Relaxed crystal structures

Na5AuSe12 (P21), relaxed in r2SCAN+rVV10:
{"group": "P2_1", "cell": {"a": 7.141, "b": 16.558, "c": 8.281, "beta": 107.21}, "sites": [["Na", "2a", 0.1227, 0, 0.0969], ["Na", "2a", 0.2292, 0.1955, 0.0147], ["Na", "2a", 0.2087, 0.7748, 0.3476], ["Na", "2a", 0.2856, 0.5546, 0.5773], ["Na", "2a", 0.3407, 0.372, 0.2902], ["Au", "2a", 0.2119, 0.7843, 0.8427], ["Se", "2a", 0.0035, 0.8487, 0.5732], ["Se", "2a", 0.0382, 0.6511, 0.7548], ["Se", "2a", 0.0466, 0.5919, 0.2272], ["Se", "2a", 0.0928, 0.3553, 0.9404], ["Se", "2a", 0.1519, 0.9756, 0.5505], ["Se", "2a", 0.2318, 0.1788, 0.4845], ["Se", "2a", 0.3154, 0.5869, 0.1163], ["Se", "2a", 0.3545, 0.3889, 0.8313], ["Se", "2a", 0.3917, 0.9428, 0.415], ["Se", "2a", 0.3896, 0.9163, 0.9183], ["Se", "2a", 0.4251, 0.7217, 0.1118], ["Se", "2a", 0.4852, 0.2025, 0.3601]]}

Au3AsSe3 (R3c), relaxed in r2SCAN+rVV10:
{"group": "R3c", "cell": {"a": 11.147, "c": 9.099}, "sites": [["Au", "18b", 0.2141, 0.2808, 0.195], ["As", "6a", 0, 0, 0.0004], ["Se", "18b", 0.2159, 0.1053, 0.3547]]}

Cu5AuTa2Se8 (P-42m), relaxed in r2SCAN+rVV10:
{"group": "P-42m", "cell": {"a": 5.637, "c": 11.507}, "sites": [["Cu", "1a", 0, 0, 0], ["Au", "1c", 0, 0, 0.5], ["Ta", "2g", 0, 0, 0.2456], ["Cu", "4m", 0, 0.5, 0.2402], ["Se", "4n", 0.2599, 0.2599, 0.3608], ["Se", "4n", 0.2492, 0.2492, 0.8795]]}

Cu3AuB4Se8 (P-4), relaxed in r2SCAN+rVV10:
{"group": "P-4", "cell": {"a": 5.36, "c": 9.609}, "sites": [["Au", "1a", 0, 0, 0], ["Cu", "1d", 0.5, 0.5, 0.5], ["Cu", "2g", 0, 0.5, 0.2549], ["B", "1b", 0, 0, 0.5], ["B", "1c", 0.5, 0.5, 0], ["B", "2g", 0, 0.5, 0.7466], ["Se", "4h", 0.3079, 0.2607, 0.1327], ["Se", "4h", 0.7993, 0.751, 0.6231]]}

AuBSe2 (Ibam), relaxed in r2SCAN+rVV10:
{"group": "Ibam", "cell": {"a": 6.628, "b": 8.696, "c": 5.573}, "sites": [["B", "4a", 0, 0, 0.25], ["Au", "4d", 0.5, 0, 0], ["Se", "8j", 0.1659, 0.1244, 0]]}

Au3BSe3 (R3c), relaxed in r2SCAN+rVV10:
{"group": "R3c", "cell": {"a": 10.985, "c": 9.449}, "sites": [["Au", "18b", 0.2326, 0.3117, 0.188], ["B", "6a", 0, 0, 0.3557], ["Se", "18b", 0.2052, 0.1115, 0.3261]]}

Cu3AuB4Se8 (P-4), relaxed in r2SCAN:
{"group": "P-4", "cell": {"a": 5.381, "c": 9.645}, "sites": [["Au", "1a", 0, 0, 0], ["Cu", "1d", 0.5, 0.5, 0.5], ["Cu", "2g", 0, 0.5, 0.2551], ["B", "1b", 0, 0, 0.5], ["B", "1c", 0.5, 0.5, 0], ["B", "2g", 0, 0.5, 0.7467], ["Se", "4h", 0.3083, 0.2606, 0.1326], ["Se", "4h", 0.8, 0.7509, 0.6232]]}
